Relaxed surfaces of BaSrYNbO6 (F-43m)

Miller indices refer to the conventional cell with roughly a = 8.5 Å. A slab's termination, or an adsorbate's site, needn't be the most stable one. Unless it was free, the lattice is the bulk crystal's, which may come from another functional.

A (100) slab (3 Ba, 3 Nb, 18 O, 3 Sr and 3 Y atoms), relaxed in r2SCAN with the first 10 atoms held:
30
Lattice="5.9428 0 0 0 5.9428 0 0 0 26.4197" pbc="T T F"
Nb 2.971 0 12.102
O 1.567 1.405 12.102
O 4.376 1.405 12.102
Y 0 2.971 12.102
O 1.567 4.538 12.102
O 4.376 4.538 12.102
O 2.971 0 14.089
Sr 0 0 14.203
Ba 2.971 2.971 14.203
O 0 2.971 14.318
Y 2.971 0 7.876
O 1.402 1.601 7.972
O 4.54 1.601 7.972
O 1.402 4.342 7.972
O 4.54 4.342 7.972
Nb 0 2.971 8.083
Sr 2.971 2.971 9.746
O 0 2.971 9.929
Ba 0 0 9.959
O 2.971 0 10.038
O 1.414 1.574 16.322
O 4.529 1.574 16.322
Nb 0 2.971 16.349
O 1.414 4.369 16.322
O 4.529 4.369 16.322
Y 2.971 0 16.367
Sr 2.971 2.971 18.026
Ba 0 0 18.315
O 0 2.971 18.299
O 2.971 0 18.524

A (100) slab (6 Ba, 6 Nb, 36 O, 6 Sr and 6 Y atoms), relaxed in r2SCAN with the first 28 atoms held:
60
Lattice="8.4043 0 0 0 8.4043 0 0 0 28.4065" pbc="T T F"
O 6.303 2.101 11.988
O 2.101 6.303 11.988
Sr 0 0 12.102
Ba 4.202 0 12.102
Ba 0 4.202 12.102
Sr 4.202 4.202 12.102
O 2.101 2.101 12.216
O 6.303 6.303 12.216
O 2.101 0.114 14.203
O 0.114 2.101 14.203
Nb 2.101 2.101 14.203
O 4.088 2.101 14.203
Y 6.303 2.101 14.203
O 2.101 4.088 14.203
O 6.303 4.316 14.203
Y 2.101 6.303 14.203
O 4.316 6.303 14.203
Nb 6.303 6.303 14.203
O 8.29 6.303 14.203
O 6.303 8.29 14.203
O 2.101 2.101 16.19
O 6.303 6.303 16.19
Ba 0 0 16.304
Sr 4.202 0 16.304
Sr 0 4.202 16.304
Ba 4.202 4.202 16.304
O 6.303 2.101 16.419
O 2.101 6.303 16.419
O 6.207 1.643 8.086
O 2.198 6.761 8.086
Ba 0 0 8.291
Sr 4.202 0 8.53
Nb 6.277 2.142 9.895
Nb 2.128 6.263 9.895
O 2.069 0.046 10.017
O 4.272 1.914 10.048
O 8.289 1.995 9.995
O 0.116 6.41 9.995
O 4.133 6.491 10.048
O 6.335 8.359 10.017
Y 2.09 2.213 10.13
O 6.189 4.035 10.1
O 2.216 4.369 10.1
Y 6.314 6.191 10.13
O 6.189 0.167 18.306
Y 2.09 1.989 18.276
Y 6.314 6.415 18.276
O 2.216 8.237 18.306
O 8.289 2.207 18.411
O 4.272 2.288 18.358
O 2.069 4.157 18.389
O 6.335 4.248 18.389
O 4.133 6.116 18.358
O 0.116 6.197 18.411
Nb 6.277 2.06 18.511
Nb 2.128 6.344 18.511
Sr 4.202 4.202 19.877
Ba 0 4.202 20.116
O 6.207 2.559 20.321
O 2.198 5.846 20.321

A (311) slab (5 Ba, 5 Nb, 30 O, 5 Sr and 5 Y atoms), relaxed in r2SCAN with the first 16 atoms held:
50
Lattice="5.9428 0 0 -2.9714 9.855 0 0 0 28.47" pbc="T T F"
Nb 0 3.584 12.369
Ba 0 0 13.002
O -1.405 4.854 12.968
O 1.405 4.854 12.968
O 0 9.806 13.106
Y 2.971 6.271 13.636
O 0 2.736 14.166
Sr 2.971 2.688 14.269
O -1.405 7.688 14.304
O 1.405 7.688 14.304
Nb 0 8.959 14.903
O 1.567 0.375 15.502
O 4.376 0.375 15.502
Ba 0 5.375 15.536
O 2.971 5.327 15.64
Y 0 1.792 16.17
O 0.21 3.617 7.81
Ba 0.037 9.224 8.039
O 3.02 9.237 8.244
Y -0.058 5.427 8.602
O 3.273 1.55 9.048
Sr -0.135 1.789 9.142
O -1.892 6.54 9.061
O 1.289 7.067 9.197
Nb 2.991 8.072 9.73
O -1.297 8.982 10.468
Ba 2.969 4.506 10.551
O -0.028 4.566 10.614
O 1.748 9.344 10.702
Y 2.995 0.889 11.046
O 2.851 7.058 11.592
Sr 0.191 7.239 11.606
O 1.286 2.252 11.682
O 4.405 2.402 11.907
Sr 2.87 7.853 16.478
O 0.161 8.072 16.739
O 4.248 3.134 16.775
O 1.424 3.317 16.828
Nb 3.017 4.512 17.549
Ba 2.933 1.062 17.956
O -1.331 5.527 18.148
O 1.619 5.866 18.086
O -0.145 1.278 18.483
Y -0.023 7.27 18.653
O -1.908 8.493 18.742
Sr 0.221 3.685 18.971
O 2.727 3.456 19.089
O 1.109 8.943 19.592
Nb 2.862 9.634 19.67
O 0.484 0.298 21.225

A (210) slab (6 Ba, 6 Nb, 36 O, 6 Sr and 6 Y atoms), relaxed in r2SCAN with the first 20 atoms held:
60
Lattice="8.4043 0 0 -4.2022 9.3963 0 0 0 26.2893" pbc="T T F"
Ba 0 0 11.71
Sr 4.202 0 11.71
O 2.101 4.596 11.659
O -2.101 4.8 11.761
O 2.101 1.93 12.547
Nb -2.101 6.577 12.649
O -0.114 6.577 12.649
Y 2.101 6.577 12.649
O 4.316 6.577 12.649
O 6.303 1.828 12.752
O -2.101 8.354 13.538
Sr 0 3.759 13.589
Ba 4.202 3.759 13.589
O 2.101 8.559 13.64
O -2.101 5.689 14.426
O -0.114 0.94 14.529
Y 2.101 0.94 14.529
O 4.316 0.94 14.529
Nb 6.303 0.94 14.529
O 2.101 5.587 14.631
Ba 4.295 1.917 8.247
O -2.173 6.376 8.338
O 0.286 8.585 8.401
Sr -0.099 1.919 8.492
O 2.394 6.555 8.511
O 6.388 3.43 8.696
O 4.026 8.837 8.659
O 1.899 3.431 8.916
Y -2.108 8.337 8.871
Nb 2.111 8.305 9.023
Ba -0.067 5.482 9.415
Sr 4.437 5.413 9.486
O 6.22 0.861 9.708
O 2.317 0.97 9.881
O 4.095 2.936 10.665
O 0.11 2.664 10.821
Y 6.302 2.842 10.808
Nb 2.111 2.867 10.763
O 1.9 7.861 10.825
O -2.062 7.619 10.907
O 6.337 2.75 15.29
O 2.017 2.999 15.311
Sr 4.127 7.075 15.273
Ba 0.071 7.323 15.318
O 4.099 4.655 16.212
O 0.126 4.736 16.366
O 6.225 0.114 16.507
Nb 2.101 4.603 16.497
Y 6.299 4.639 16.597
O 2.224 0.341 16.749
O -2.245 6.929 17.077
Sr 4.26 2.12 17.174
O 2.224 6.587 17.192
Ba -0.049 2.053 17.379
O 2.209 3.458 17.941
O 6.21 3.127 18.059
Nb -2.099 8.463 18.053
Y 2.105 8.334 18.217
O -0.289 8.57 18.669
O -3.884 8.795 18.672

A (110) slab (4 Ba, 4 Nb, 24 O, 4 Sr and 4 Y atoms), relaxed in r2SCAN with the first 16 atoms held:
40
Lattice="5.9428 0 0 0 8.4043 0 0 0 27.5239" pbc="T T F"
Sr 2.971 0 12.276
O 0 0.114 12.276
Nb 0 2.101 12.276
O 0 4.088 12.276
Ba 2.971 4.202 12.276
Y 0 6.303 12.276
O 1.405 2.101 13.681
O 4.538 2.101 13.681
O 1.567 6.303 13.843
O 4.376 6.303 13.843
Ba 0 0 15.248
Y 2.971 2.101 15.248
Sr 0 4.202 15.248
O 2.971 4.316 15.248
Nb 2.971 6.303 15.248
O 2.971 8.29 15.248
O 1.436 6.235 8.096
O 4.506 6.235 8.096
Nb 2.971 6.295 9.113
Ba 0 8.111 9.314
O 2.971 8.351 9.264
Y 2.971 2.103 9.44
O 2.971 4.241 9.358
Sr 0 4.706 9.393
O 1.4 2.062 10.809
O 4.543 2.062 10.809
O 1.568 6.327 10.769
O 4.374 6.327 10.769
O 1.571 6.264 16.715
O 4.372 6.264 16.715
O 1.403 2.125 16.755
O 4.54 2.125 16.755
Sr 2.971 0.504 18.131
Y 0 6.305 18.084
O 0 0.039 18.166
Ba 2.971 3.909 18.21
O 0 4.149 18.26
Nb 0 2.093 18.41
O 1.535 2.033 19.428
O 4.408 2.033 19.428
